Relaxed point defects in Ag6GeSO8 (I41/amd)

Each is one defect in a periodic cell, named by the atoms that it adds and removes. Nearby atoms may have rearranged, and its site needn't be the most stable one. Unless it was free, the lattice is the bulk crystal's, which may come from another functional.

Bi in place of one Ge atom (Ag24BiGe3O32S4, charge +1), loosely relaxed in r2SCAN:
64
Lattice="-6.981 -6.981 0 6.981 -6.981 0 3.4905 -3.4905 9.1498" pbc="T T T"
Ag -5.515 -6.991 0
Ag 5.514 -7.011 0.024
Ag -1.465 -3.466 0.008
Ag 1.47 -3.471 0.017
O -1.746 -8.716 0.994
O 1.701 -8.741 0.972
O 5.491 -8.731 1.305
O 1.455 -1.738 1.274
O 3.483 -11.003 1.426
O 3.478 -6.457 1.432
O -3.514 -6.44 1.423
O 3.469 -4.037 1.424
Ag -0.006 -12.184 1.961
Ag -0.015 -5.281 1.965
S 3.477 -12.215 2.283
Bi -0.015 -8.724 2.292
Ge 6.975 -8.728 2.288
S 3.474 -5.243 2.283
Ag -3.473 -8.724 2.602
Ag 3.44 -8.738 2.615
O 2.274 -12.217 3.145
O -2.29 -5.232 3.133
O 2.267 -5.238 3.141
O 4.687 -5.246 3.133
O 6.994 -7.253 3.28
O 0.002 -3.225 3.277
O 0.02 -10.458 3.581
O -0.003 -7.006 3.604
Ag 1.731 -3.21 4.545
Ag 1.735 -14.24 4.568
Ag -1.781 -10.265 4.642
Ag 5.252 -10.196 4.567
Ag 5.263 -7.259 4.555
Ag 1.803 -10.258 4.669
Ag -1.797 -7.188 4.672
Ag 1.791 -7.196 4.662
O -3.542 -10.207 5.844
O 3.433 -14.242 5.893
O 3.547 -10.183 5.893
O 3.55 -7.237 5.856
O -1.217 -12.241 6.013
O 1.219 -12.239 6.027
O 5.784 -12.188 6.032
O 1.237 -5.206 5.997
Ag 0.013 -8.726 6.472
Ag 6.993 -8.724 6.501
S -0.004 -12.228 6.862
Ge -3.513 -8.752 6.863
Ge 3.53 -8.698 6.869
S 0.032 -5.219 6.857
Ag 3.503 -5.232 7.22
Ag 3.505 -12.214 7.258
O -0.013 -13.439 7.717
O -0.015 -11.003 7.697
O 7.03 -10.989 7.713
O 0.047 -6.444 7.691
O -2.02 -8.779 7.834
O 2.019 -15.762 7.894
O 2.05 -8.67 7.857
O 4.994 -8.677 7.882
Ag 5.028 -14.014 9.047
Ag 1.953 -13.994 9.072
Ag 1.953 -10.426 9.058
Ag 5.035 -10.438 9.064

Bi in place of one Ge atom (Ag24BiGe3O32S4, charge -1), loosely relaxed in r2SCAN:
64
Lattice="-6.981 -6.981 0 6.981 -6.981 0 3.4905 -3.4905 9.1498" pbc="T T T"
Ag -5.503 -6.977 0.01
Ag 5.521 -7.004 0.032
Ag -1.467 -3.46 0.008
Ag 1.47 -3.47 0.028
O -1.787 -8.715 1.028
O 1.694 -8.748 1.086
O 5.495 -8.724 1.326
O 1.475 -1.734 1.306
O 3.502 -10.999 1.441
O -3.5 -6.431 1.439
O 3.485 -4.052 1.421
O 3.492 -6.469 1.461
Ag 0.014 -12.191 1.924
Ag 0 -5.251 1.939
S 3.493 -12.206 2.296
Bi -0.057 -8.686 2.293
Ge 6.982 -8.724 2.296
S 3.495 -5.246 2.294
Ag -3.482 -8.718 2.638
Ag 3.455 -8.729 2.656
O 2.285 -12.215 3.148
O 4.712 -5.243 3.134
O -2.282 -5.221 3.151
O 2.295 -5.22 3.157
O 6.999 -7.243 3.276
O 0.001 -3.225 3.276
O 0.026 -10.447 3.489
O 0.012 -6.957 3.564
Ag 1.741 -3.2 4.549
Ag 1.741 -14.231 4.578
Ag -1.769 -10.234 4.622
Ag 1.799 -10.237 4.646
Ag 5.245 -10.19 4.575
Ag 5.27 -7.256 4.56
Ag -1.785 -7.176 4.685
Ag 1.796 -7.186 4.668
O 3.431 -14.217 5.923
O -3.531 -10.202 5.857
O 3.541 -10.192 5.915
O 3.566 -7.226 5.875
O -1.243 -12.235 6.003
O 1.189 -12.239 6.023
O 1.237 -5.167 6.023
O 5.786 -12.152 6.05
Ag 0.011 -8.714 6.455
Ag 6.985 -8.722 6.51
S -0.032 -12.23 6.855
S 7.01 -12.167 6.878
Ge -3.504 -8.742 6.865
Ge 3.523 -8.696 6.871
Ag 3.501 -5.222 7.228
Ag 3.479 -12.205 7.282
O -0.048 -13.444 7.702
O -0.043 -11.011 7.692
O 7.024 -10.964 7.74
O 0.042 -6.412 7.703
O -2 -8.77 7.811
O 2.021 -8.649 7.819
O 2.014 -15.771 7.869
O 4.985 -8.678 7.877
Ag 1.959 -13.996 9.076
Ag 5.016 -14.008 9.076
Ag 1.946 -10.409 9.06
Ag 5.01 -10.445 9.1

Fe in place of one Ge atom (Ag24FeGe3O32S4, charge -2, atomic moments summing to 4 μB), relaxed in r2SCAN:
64
Lattice="-6.981 -6.981 0 6.981 -6.981 0 3.4905 -3.4905 9.1498" pbc="T T T"
Ag -5.519 -6.966 0.01
Ag 1.465 -7.015 0
Ag 5.53 -6.957 0.011
Ag -1.464 -3.502 0.01
Ag 1.453 -3.515 0.012
O -1.559 -8.731 1.249
O 1.569 -8.722 1.268
O 5.488 -8.724 1.311
O 1.469 -1.749 1.304
O 3.488 -11.031 1.416
O -3.497 -6.463 1.442
O 3.495 -6.429 1.42
O 3.491 -4.016 1.436
Ag 0.004 -12.192 1.942
Ag 0.002 -5.271 1.947
Fe 0.003 -8.733 2.291
Ge 6.972 -8.728 2.294
S -3.491 -5.247 2.284
S 3.49 -5.229 2.284
Ag -3.454 -8.727 2.626
Ag 3.458 -8.725 2.627
O 2.29 -12.226 3.147
O -2.278 -5.234 3.131
O 2.28 -5.228 3.134
O 4.692 -5.239 3.145
O 0 -10.306 3.314
O 0.006 -7.166 3.321
O 6.971 -7.25 3.286
O -0.004 -3.227 3.285
Ag 1.759 -14.248 4.569
Ag -1.709 -10.188 4.575
Ag 1.709 -10.191 4.568
Ag 5.21 -10.189 4.56
Ag -1.699 -7.257 4.579
Ag 1.718 -7.27 4.577
Ag 5.201 -7.271 4.568
Ag 1.774 -3.192 4.559
O 3.526 -14.204 5.86
O -3.458 -10.182 5.873
O 3.459 -10.216 5.861
O 3.457 -7.26 5.89
O -1.243 -12.255 6
O 1.179 -12.256 6.018
O 5.81 -12.169 6.01
O 1.251 -5.187 6.004
Ag 0 -8.725 6.495
Ag 6.986 -8.727 6.502
S -0.036 -12.255 6.858
Ge -3.459 -8.699 6.858
Ge 3.467 -8.748 6.868
S 0.04 -5.193 6.856
Ag 3.493 -12.217 7.236
Ag 3.492 -5.227 7.23
O -0.049 -13.472 7.705
O -0.045 -11.049 7.712
O 7.024 -10.965 7.712
O 0.046 -6.407 7.703
O 2.038 -15.677 7.839
O 4.953 -8.758 7.845
O 1.993 -8.761 7.865
O -1.985 -8.698 7.856
Ag 2.039 -13.932 9.142
Ag 4.967 -13.919 9.145
Ag 2.028 -10.513 9.149

Fe in place of one Ge atom (Ag24FeGe3O32S4, atomic moments summing to 3.8 μB), relaxed in r2SCAN:
64
Lattice="-6.981 -6.981 0 6.981 -6.981 0 3.4905 -3.4905 9.1498" pbc="T T T"
Ag -1.454 -10.402 0.011
Ag 5.52 -6.984 0.021
Ag 1.467 -3.489 0.008
O 1.451 -8.857 1.187
O -1.414 -8.6 1.201
O 5.494 -8.728 1.302
O 1.47 -1.752 1.295
O 3.495 -11.023 1.424
O -3.494 -6.462 1.439
O 3.485 -6.453 1.437
O 3.497 -4.022 1.436
Ag 0.024 -12.16 2.007
Ag -0.027 -5.283 1.99
Fe 0.037 -8.698 2.286
Ge 6.976 -8.729 2.287
S -3.491 -5.247 2.286
S 3.484 -5.237 2.286
Ag 3.447 -8.755 2.582
Ag -3.433 -8.709 2.573
O 2.279 -12.224 3.139
O -2.281 -5.237 3.141
O 2.26 -5.245 3.125
O 4.691 -5.23 3.147
O 6.973 -7.25 3.275
O 0.001 -3.227 3.278
O 0.127 -10.148 3.374
O -0.14 -7.296 3.389
Ag 1.723 -14.24 4.582
Ag -1.682 -10.189 4.568
Ag 1.82 -10.189 4.609
Ag 5.247 -10.191 4.574
Ag -1.832 -7.251 4.625
Ag 1.675 -7.253 4.578
Ag 5.234 -7.26 4.564
Ag 1.747 -3.203 4.552
O -3.497 -10.187 5.826
O 3.486 -7.252 5.837
O 3.441 -14.224 5.909
O 3.526 -10.196 5.892
O -1.224 -12.208 6.022
O 1.202 -12.207 5.995
O 5.769 -12.218 6.007
O 1.215 -5.238 6.006
Ag 0.003 -8.734 6.521
Ag 6.988 -8.722 6.551
Ge 3.471 -15.727 6.866
S 0.001 -12.218 6.859
Ge 3.513 -8.703 6.863
S 0.001 -5.234 6.857
Ag 3.488 -12.215 7.204
Ag 3.489 -5.229 7.173
O 0.01 -13.442 7.696
O 0.011 -11.016 7.725
O 6.983 -10.994 7.7
O 0.002 -6.44 7.715
O -2.004 -8.776 7.816
O 2.02 -8.695 7.832
O 2.033 -15.705 7.91
O 4.964 -8.726 7.889
Ag 4.974 -14.048 9.103
Ag -2.021 -10.494 9.141
Ag 4.975 -10.539 9.142
Ag 2.03 -10.406 9.11
Ag 2.023 -6.966 9.144

Fe in place of one Ge atom (Ag24FeGe3O32S4, charge -4, atomic moments summing to 4 μB), loosely relaxed in r2SCAN:
64
Lattice="-6.981 -6.981 0 6.981 -6.981 0 3.4905 -3.4905 9.1498" pbc="T T T"
Ag -5.533 -6.965 0.013
Ag -1.463 -7.025 0.009
Ag 1.445 -7.007 0.005
Ag 5.549 -6.941 0.017
Ag -1.452 -3.512 0.019
Ag 1.444 -3.538 0.016
O -1.607 -8.753 1.264
O 1.613 -8.735 1.266
O 5.488 -8.739 1.323
O 1.503 -1.773 1.316
O 3.504 -11.039 1.421
O 3.492 -6.461 1.446
O 3.479 -4.057 1.424
O -3.496 -6.463 1.463
Ag 0.004 -12.199 1.89
Ag 0.003 -5.261 1.91
Fe 0.003 -8.73 2.244
S 3.481 -12.225 2.299
S 3.503 -5.25 2.293
Ge 0.006 -1.76 2.286
Ag -3.465 -8.737 2.677
Ag 3.47 -8.734 2.688
O 2.264 -12.209 3.136
O 4.724 -5.244 3.124
O 6.988 -7.236 3.238
O -2.312 -5.229 3.175
O 2.321 -5.241 3.177
O 0.014 -3.261 3.245
O -0.013 -10.304 3.268
O 0.005 -7.145 3.257
Ag 1.765 -14.259 4.564
Ag -1.714 -10.17 4.564
Ag 1.681 -10.175 4.572
Ag 5.21 -10.168 4.561
Ag -1.675 -7.261 4.574
Ag 1.689 -7.275 4.585
Ag 5.203 -7.292 4.565
Ag 1.801 -3.176 4.553
O 3.547 -14.185 5.873
O -3.436 -10.205 5.927
O 3.429 -10.242 5.894
O 3.436 -7.234 5.926
O -1.238 -12.26 5.981
O 1.175 -12.268 6.031
O 5.816 -12.149 6.027
O 1.247 -5.163 6.001
Ag 6.977 -8.722 6.428
Ag 0.001 -8.714 6.461
S -0.048 -12.26 6.858
S 7.03 -12.151 6.867
Ge -3.454 -8.689 6.859
Ge 3.453 -8.748 6.863
Ag 3.49 -12.208 7.26
Ag 3.491 -5.23 7.283
O -0.072 -13.466 7.712
O -0.064 -11.053 7.709
O 7.04 -10.947 7.726
O 0.063 -6.379 7.714
O 2.015 -15.649 7.801
O 4.96 -8.765 7.815
O -1.969 -8.666 7.846
O 1.97 -8.759 7.857
Ag 2.032 -13.936 9.136
Ag 4.963 -13.917 9.144

Fe in place of one Ge atom (Ag24FeGe3O32S4, charge -1, atomic moments summing to 4.7 μB), relaxed in r2SCAN:
64
Lattice="-6.981 -6.981 0 6.981 -6.981 0 3.4905 -3.4905 9.1498" pbc="T T T"
Ag -5.511 -6.968 0.004
Ag 1.462 -7.009 -0.001
Ag 5.525 -6.967 0.012
Ag -1.469 -3.498 0.009
Ag 1.46 -3.511 0.01
O -1.56 -8.735 1.226
O 1.546 -8.721 1.247
O 5.499 -8.727 1.298
O 1.46 -1.744 1.284
O 3.485 -11.016 1.424
O -3.495 -6.453 1.434
O 3.496 -6.439 1.426
O 3.483 -4.022 1.436
Ag 0.005 -12.178 1.972
Ag 0.002 -5.282 1.973
Fe -0.01 -8.729 2.289
Ge 6.976 -8.729 2.29
S -3.495 -5.241 2.283
S 3.493 -5.234 2.286
Ag -3.446 -8.728 2.598
Ag 3.441 -8.726 2.605
O 2.278 -12.229 3.137
O -2.285 -5.227 3.136
O 2.288 -5.234 3.145
O 4.705 -5.24 3.135
O 0.005 -10.288 3.337
O 6.977 -7.262 3.294
O 0 -7.172 3.338
O 0.004 -3.223 3.286
Ag 1.761 -14.242 4.567
Ag -1.713 -10.186 4.577
Ag 1.72 -10.193 4.574
Ag 5.22 -10.194 4.563
Ag -1.712 -7.252 4.581
Ag 1.72 -7.266 4.58
Ag 5.213 -7.269 4.567
Ag 1.77 -3.201 4.558
O 3.513 -14.212 5.859
O -3.47 -10.173 5.861
O 3.47 -10.209 5.857
O 3.473 -7.268 5.874
O -1.243 -12.251 6.003
O 1.184 -12.256 6.016
O 5.807 -12.171 6.012
O 1.253 -5.191 6.014
Ag 0.003 -8.721 6.505
Ag 6.986 -8.73 6.536
S -0.032 -12.253 6.859
Ge -3.46 -8.702 6.86
Ge 3.473 -8.745 6.867
S 0.036 -5.198 6.861
Ag 3.489 -12.215 7.222
Ag 3.495 -5.23 7.189
O -0.044 -13.473 7.701
O -0.038 -11.045 7.711
O 7.022 -10.966 7.715
O 0.038 -6.412 7.706
O 2.048 -15.692 7.859
O -1.991 -8.709 7.864
O 2.007 -8.744 7.874
O 4.949 -8.748 7.859
Ag 2.032 -13.941 9.141
Ag 4.965 -13.925 9.144
Ag 2.023 -10.506 9.144

Co in place of one Ge atom (Ag24CoGe3O32S4, charge -1, atomic moments summing to 3.9 μB), relaxed in r2SCAN:
64
Lattice="-6.981 -6.981 0 6.981 -6.981 0 3.4905 -3.4905 9.1498" pbc="T T T"
Ag -1.443 -10.433 0.001
Ag -5.51 -6.973 0.004
Ag -1.447 -7.024 -0.001
Ag 5.522 -6.975 0.007
Ag -1.466 -3.497 0.004
Ag 1.464 -3.5 0.004
O -1.514 -8.727 1.265
O 1.519 -8.726 1.253
O 5.497 -8.724 1.3
O 1.469 -1.747 1.297
O 3.493 -11.017 1.425
O -3.492 -6.456 1.434
O 3.498 -6.444 1.429
O 3.499 -4.024 1.425
Ag 0.006 -12.174 1.976
Ag 0 -5.287 1.968
Co 0.008 -8.727 2.299
Ge 6.975 -8.729 2.291
S -3.491 -5.242 2.283
S 3.491 -5.234 2.28
Ag -3.444 -8.726 2.597
Ag 3.438 -8.727 2.609
O 2.278 -12.221 3.134
O -2.283 -5.238 3.138
O 2.273 -5.229 3.122
O 4.693 -5.235 3.145
O 0.001 -10.256 3.32
O 6.977 -7.256 3.289
O 0.004 -7.205 3.327
O -0.002 -3.225 3.284
Ag 1.753 -14.242 4.571
Ag -1.714 -10.178 4.572
Ag 1.712 -10.174 4.574
Ag 5.223 -10.192 4.568
Ag -1.712 -7.271 4.577
Ag 1.715 -7.275 4.583
Ag 5.22 -7.264 4.575
Ag 1.76 -3.204 4.562
O 3.502 -14.219 5.859
O -3.478 -10.179 5.861
O 3.475 -10.205 5.855
O 3.475 -7.261 5.874
O -1.245 -12.223 6.025
O 1.179 -12.221 5.99
O 5.795 -12.202 6.001
O 1.238 -5.217 6.005
Ag 0.004 -8.729 6.511
Ag 6.984 -8.726 6.53
S -0.019 -12.239 6.858
Ge -3.47 -8.708 6.864
Ge 3.475 -8.74 6.867
S 0.023 -5.211 6.853
Ag 3.488 -12.215 7.219
Ag 3.49 -5.231 7.202
O -0.008 -13.474 7.681
O -0.01 -11.051 7.738
O 7.003 -10.966 7.688
O 0.025 -6.409 7.721
O 2.046 -15.695 7.874
O -1.994 -8.712 7.86
O 2.005 -8.747 7.87
O 4.95 -8.741 7.864
Ag 4.951 -13.925 9.142
Ag 4.945 -10.511 9.141

Co in place of one Ge atom (Ag24CoGe3O32S4, charge +1), relaxed in r2SCAN:
64
Lattice="-6.981 -6.981 0 6.981 -6.981 0 3.4905 -3.4905 9.1498" pbc="T T T"
Ag -1.408 -10.425 0.021
Ag -1.397 -7.009 0.032
Ag 5.511 -7.003 0.009
Ag -1.462 -3.517 0.013
O 1.448 -8.833 1.053
O -1.216 -8.699 1.277
O 5.495 -8.748 1.282
O 1.466 -1.766 1.298
O 3.479 -11.046 1.406
O -3.489 -6.492 1.44
O 3.505 -6.431 1.43
O 3.529 -4 1.424
Ag 0.003 -12.151 2
Ag -0.014 -5.298 2.056
Ge 6.967 -8.737 2.289
Co 0.21 -8.549 2.291
S -3.511 -5.266 2.278
S 3.502 -5.213 2.28
Ag 3.435 -8.737 2.524
Ag -3.426 -8.724 2.594
O 2.241 -12.229 3.111
O 2.273 -5.221 3.111
O -2.314 -5.261 3.155
O 4.704 -5.203 3.154
O 0.024 -9.977 3.298
O 6.953 -7.255 3.276
O -0.025 -3.227 3.294
O -0.119 -7.323 3.524
Ag 1.73 -10.136 4.539
Ag 1.698 -14.241 4.581
Ag -1.702 -10.155 4.565
Ag 5.199 -10.186 4.56
Ag 1.705 -7.248 4.621
Ag 5.212 -7.245 4.572
Ag 1.712 -3.213 4.578
Ag -1.823 -7.277 4.675
O -3.514 -10.21 5.825
O 3.462 -10.183 5.847
O 3.418 -14.255 5.89
O 3.48 -7.247 5.878
O -1.199 -12.151 6.036
O 1.221 -12.155 5.961
O 5.749 -12.239 6.006
O 1.194 -5.253 5.998
Ag -0.005 -8.755 6.542
Ag 6.982 -8.705 6.535
Ge 3.448 -15.749 6.867
S 0.037 -12.183 6.856
Ge 3.489 -8.726 6.871
S -0.017 -5.252 6.853
Ag 3.468 -12.225 7.181
Ag 3.496 -5.229 7.197
O 0.062 -13.42 7.676
O 6.966 -11.012 7.697
O -0.003 -6.458 7.716
O 0.071 -11.001 7.753
O -2.036 -8.797 7.839
O 2.01 -15.718 7.915
O 2.033 -8.757 7.901
O 4.964 -8.733 7.875
Ag 4.963 -14.025 9.043
Ag -2.02 -10.515 9.144
Ag 4.976 -10.523 9.087
Ag 4.971 -6.98 9.143

Co in place of one Ge atom (Ag24CoGe3O32S4, charge -3, atomic moments summing to 3.9 μB), relaxed in r2SCAN:
64
Lattice="-6.981 -6.981 0 6.981 -6.981 0 3.4905 -3.4905 9.1498" pbc="T T T"
Ag 1.464 -10.41 0.002
Ag -5.528 -6.964 0.019
Ag -1.46 -7.036 0.009
Ag 5.54 -6.935 0.016
Ag -1.459 -3.516 0.019
Ag 1.449 -3.539 0.015
O -1.568 -8.729 1.281
O 1.589 -8.707 1.272
O 5.484 -8.732 1.313
O 1.48 -1.766 1.313
O 3.485 -11.038 1.426
O 3.499 -6.43 1.435
O 3.498 -4.021 1.446
O -3.504 -6.468 1.459
Ag 0.003 -12.209 1.914
Ag 0.004 -5.261 1.931
Co 0.013 -8.726 2.237
S -3.495 -5.25 2.299
S 3.496 -5.23 2.298
Ge -0.008 -1.757 2.291
Ag 3.473 -8.724 2.644
Ag -3.473 -8.731 2.655
O -2.283 -5.239 3.146
O 2.288 -12.221 3.163
O -0.003 -10.286 3.249
O 2.289 -5.231 3.151
O 4.698 -5.237 3.156
O 0.015 -7.186 3.274
O 6.969 -7.248 3.269
O -0.005 -3.244 3.275
Ag 1.761 -14.256 4.566
Ag -1.677 -10.17 4.567
Ag 1.667 -10.175 4.559
Ag 5.197 -10.181 4.554
Ag -1.659 -7.271 4.574
Ag 1.687 -7.283 4.581
Ag 5.189 -7.278 4.565
Ag 1.79 -3.184 4.559
O 3.556 -14.2 5.846
O -3.424 -10.191 5.889
O 3.424 -10.225 5.856
O 3.427 -7.249 5.904
O -1.235 -12.26 5.996
O 1.18 -12.261 6.03
O 5.812 -12.157 6.019
O 1.247 -5.175 6.005
Ag -0.005 -8.725 6.487
Ag 6.99 -8.725 6.459
S -0.038 -12.258 6.866
S 7.024 -12.167 6.864
Ge 3.453 -8.753 6.859
Ge -3.45 -8.693 6.851
Ag 3.489 -12.218 7.236
Ag 3.491 -5.223 7.265
O -0.053 -13.466 7.72
O -0.05 -11.049 7.717
O 7.029 -10.967 7.73
O 0.051 -6.402 7.704
O 2.026 -15.651 7.805
O 4.956 -8.774 7.812
O 1.985 -8.778 7.868
O -1.983 -8.674 7.864
Ag 2.042 -13.923 9.147
Ag 4.944 -10.502 9.143

Co in place of one Ge atom (Ag24CoGe3O32S4, charge -2, atomic moments summing to 4.7 μB), relaxed in r2SCAN:
64
Lattice="-6.981 -6.981 0 6.981 -6.981 0 3.4905 -3.4905 9.1498" pbc="T T T"
Ag -1.447 -10.434 0
Ag -5.52 -6.967 0.01
Ag -1.455 -7.029 0.005
Ag 5.527 -6.959 0.007
Ag -1.462 -3.504 0.009
Ag 1.456 -3.514 0.007
O -1.538 -8.731 1.278
O 1.54 -8.717 1.264
O 5.489 -8.726 1.31
O 1.476 -1.751 1.308
O 3.488 -11.022 1.428
O -3.5 -6.457 1.443
O 3.498 -6.44 1.431
O 3.494 -4.025 1.432
Ag 0.004 -12.193 1.942
Ag 0.005 -5.273 1.942
Co 0.004 -8.731 2.283
Ge 6.974 -8.73 2.292
S -3.489 -5.243 2.29
S 3.491 -5.234 2.287
Ag -3.461 -8.728 2.625
Ag 3.452 -8.724 2.628
O -2.273 -5.239 3.134
O 2.278 -5.234 3.134
O 4.693 -5.235 3.149
O 2.293 -12.219 3.155
O 0 -10.276 3.289
O 0.013 -7.197 3.303
O 6.974 -7.248 3.279
O 0 -3.231 3.279
Ag 1.758 -14.248 4.568
Ag -1.704 -10.175 4.567
Ag 1.696 -10.177 4.568
Ag 5.218 -10.188 4.564
Ag -1.691 -7.271 4.572
Ag 1.709 -7.281 4.583
Ag 5.208 -7.27 4.573
Ag 1.775 -3.195 4.562
O 3.526 -14.209 5.854
O -3.455 -10.185 5.876
O 3.458 -10.215 5.855
O 3.458 -7.254 5.889
O -1.235 -12.238 6.006
O 1.184 -12.239 6.011
O 5.803 -12.187 6.007
O 1.241 -5.2 6.004
Ag 0.002 -8.728 6.499
Ag 6.985 -8.725 6.495
S -0.026 -12.245 6.86
Ge -3.463 -8.7 6.859
Ge 3.466 -8.747 6.862
S 0.031 -5.202 6.857
Ag 3.49 -12.216 7.231
Ag 3.492 -5.229 7.236
O -0.03 -13.465 7.701
O -0.03 -11.045 7.724
O 7.013 -10.969 7.705
O 0.036 -6.408 7.714
O 2.032 -15.675 7.84
O 4.955 -8.758 7.84
O 1.994 -8.762 7.865
O -1.99 -8.694 7.86
Ag 4.949 -13.915 9.148
Ag 4.938 -10.506 9.144

Co in place of one Ge atom (Ag24CoGe3O32S4, atomic moments summing to 4.8 μB), relaxed in r2SCAN:
64
Lattice="-6.981 -6.981 0 6.981 -6.981 0 3.4905 -3.4905 9.1498" pbc="T T T"
Ag -1.468 -10.46 0.004
Ag -5.512 -6.973 0.002
Ag -1.474 -6.999 0.007
Ag 1.476 -6.993 0.004
Ag 5.52 -6.973 0.011
Ag -1.467 -3.496 0.009
Ag 1.465 -3.501 0.006
O -1.486 -8.73 1.236
O 1.484 -8.726 1.232
O 5.499 -8.725 1.295
O 1.463 -1.747 1.284
O 3.488 -11.012 1.43
O -3.495 -6.456 1.435
O 3.494 -6.448 1.434
O 3.496 -4.022 1.429
Ag 0.001 -12.179 1.997
Ag -0.002 -5.281 1.994
Co 0.001 -8.73 2.289
Ge 6.975 -8.728 2.288
S -3.493 -5.242 2.284
S 3.488 -5.233 2.283
Ag -3.45 -8.727 2.577
Ag 3.444 -8.726 2.581
O 2.276 -12.222 3.136
O -2.28 -5.239 3.136
O 2.268 -5.23 3.123
O 4.693 -5.234 3.146
O 0.001 -10.223 3.337
O 6.978 -7.258 3.29
O 0.005 -7.243 3.345
O -0.002 -3.221 3.288
Ag 1.753 -14.243 4.57
Ag -1.733 -10.197 4.568
Ag 1.735 -10.2 4.567
Ag 5.224 -10.192 4.566
Ag -1.729 -7.251 4.573
Ag 1.739 -7.253 4.574
Ag 5.22 -7.263 4.57
Ag 1.759 -3.205 4.563
O 3.508 -14.226 5.858
O -3.472 -10.179 5.856
O 3.473 -10.197 5.856
O 3.472 -7.262 5.868
O -1.239 -12.223 6.023
O 1.188 -12.221 5.995
O 5.791 -12.205 6.004
O 1.237 -5.22 6.01
Ag 0.005 -8.728 6.543
Ag 6.986 -8.725 6.53
S -0.015 -12.237 6.859
Ge -3.473 -8.714 6.863
Ge 3.484 -8.733 6.869
S 0.02 -5.213 6.857
Ag 3.491 -12.215 7.185
Ag 3.492 -5.231 7.196
O -0.005 -13.47 7.686
O -0.005 -11.042 7.733
O 7 -10.968 7.692
O 0.021 -6.416 7.722
O 2.046 -15.693 7.873
O -1.999 -8.709 7.861
O 2.016 -8.747 7.874
O 4.954 -8.745 7.869
Ag 4.973 -13.948 9.149

Cr in place of one Ge atom (Ag24CrGe3O32S4, charge +2), relaxed in r2SCAN:
64
Lattice="-6.981 -6.981 0 6.981 -6.981 0 3.4905 -3.4905 9.1498" pbc="T T T"
Ag -1.507 -10.504 0.022
Ag 1.49 -10.517 0.03
Ag -1.483 -6.942 0.029
Ag 1.512 -6.943 0.023
O -1.358 -8.723 1.293
O 1.365 -8.73 1.293
O 5.501 -8.728 1.29
O 1.464 -1.745 1.279
O 3.482 -10.997 1.442
O -3.486 -6.457 1.436
O 3.487 -6.452 1.44
O 3.502 -4.011 1.44
Ag 0.002 -12.298 1.943
Ag 0.002 -5.17 1.93
Cr 0.003 -8.725 2.29
S -3.493 -5.238 2.286
S 3.493 -5.232 2.286
Ge -0.005 -1.753 2.286
Ag -3.569 -8.72 2.634
Ag 3.563 -8.725 2.644
O 2.266 -12.214 3.131
O -2.274 -5.248 3.134
O 2.272 -5.24 3.13
O 4.713 -5.227 3.135
O 0.004 -10.092 3.28
O 0.001 -7.361 3.284
O 6.984 -7.269 3.296
O 0 -3.232 3.278
Ag -1.781 -10.229 4.546
Ag 1.793 -10.207 4.542
Ag -1.794 -7.235 4.543
Ag 1.788 -7.217 4.55
Ag 1.739 -14.243 4.585
Ag 5.263 -10.199 4.594
Ag 5.254 -7.245 4.592
Ag 1.711 -3.226 4.597
O -3.507 -10.207 5.847
O 3.476 -14.249 5.874
O 3.507 -10.17 5.864
O 3.504 -7.228 5.863
O 5.737 -12.283 5.99
O -1.183 -12.149 6.025
O 1.241 -12.149 5.973
O 1.18 -5.296 6.028
Ag 6.985 -8.72 6.535
Ag 0.004 -8.731 6.632
S 0.045 -12.17 6.854
Ge -3.514 -8.749 6.863
Ge 3.522 -8.698 6.864
S -0.044 -5.285 6.865
Ag 3.485 -12.214 7.097
Ag 3.486 -5.228 7.188
O 0.068 -13.397 7.688
O 0.07 -10.973 7.734
O 6.918 -11.048 7.707
O -0.059 -6.492 7.735
O 2.004 -15.725 7.873
O -2.039 -8.743 7.859
O 2.051 -8.716 7.865
O 4.992 -8.71 7.865
Ag -2.022 -10.492 9.13
Ag 8.988 -10.498 9.134
Ag 2.022 -6.966 9.139
Ag 4.975 -6.953 9.123

Cr in place of one Ge atom (Ag24CrGe3O32S4), relaxed in r2SCAN:
64
Lattice="-6.981 -6.981 0 6.981 -6.981 0 3.4905 -3.4905 9.1498" pbc="T T T"
Ag -1.471 -10.454 0.013
Ag 1.437 -10.473 0.001
Ag -1.446 -6.977 0.009
O 1.365 -8.735 1.342
O 5.489 -8.727 1.31
O 1.479 -1.736 1.319
O 3.478 -10.985 1.443
O -1.408 -8.723 1.367
O 3.473 -6.472 1.448
O -3.488 -6.435 1.416
O 3.492 -4.039 1.421
Ag -0.005 -12.267 1.919
Ag -0.002 -5.198 1.894
S 3.474 -12.211 2.279
Cr -0.014 -8.731 2.341
Ge 6.971 -8.734 2.293
S 3.482 -5.246 2.284
Ag -3.549 -8.717 2.663
Ag 3.528 -8.728 2.683
O 2.245 -12.208 3.112
O -2.305 -5.249 3.146
O 2.267 -5.248 3.133
O 4.699 -5.229 3.134
O -0.019 -10.132 3.305
O -0.019 -7.329 3.302
O 6.975 -7.258 3.288
O -0.013 -3.244 3.266
Ag 1.716 -14.236 4.604
Ag -1.793 -10.193 4.585
Ag 1.768 -10.167 4.583
Ag 5.249 -10.206 4.6
Ag -1.803 -7.269 4.584
Ag 1.751 -7.272 4.594
Ag 5.265 -7.245 4.611
Ag 1.702 -3.231 4.592
O 3.435 -14.225 5.909
O -3.547 -10.209 5.877
O 3.517 -10.202 5.9
O 3.523 -7.235 5.875
O 5.759 -12.287 5.962
O 1.197 -12.142 5.955
O 1.195 -5.308 6.033
O -1.219 -12.14 6.051
Ag 6.97 -8.727 6.534
Ag -0.006 -8.727 6.553
Ge 3.452 -15.719 6.881
S 0.023 -12.173 6.858
Ge 3.509 -8.711 6.874
S -0.039 -5.275 6.852
Ag 3.473 -12.21 7.226
Ag 3.482 -5.236 7.224
O 0.056 -13.412 7.671
O 6.92 -11.016 7.665
O 0.06 -10.996 7.759
O -2.031 -8.749 7.843
O 2.012 -8.702 7.84
O -0.069 -6.452 7.752
O 1.987 -15.73 7.889
O 4.98 -8.702 7.874
Ag -2.024 -10.488 9.134
Ag 4.942 -10.493 9.141
Ag 8.977 -10.504 9.139
Ag 2.011 -6.961 9.131
Ag 4.974 -6.941 9.13
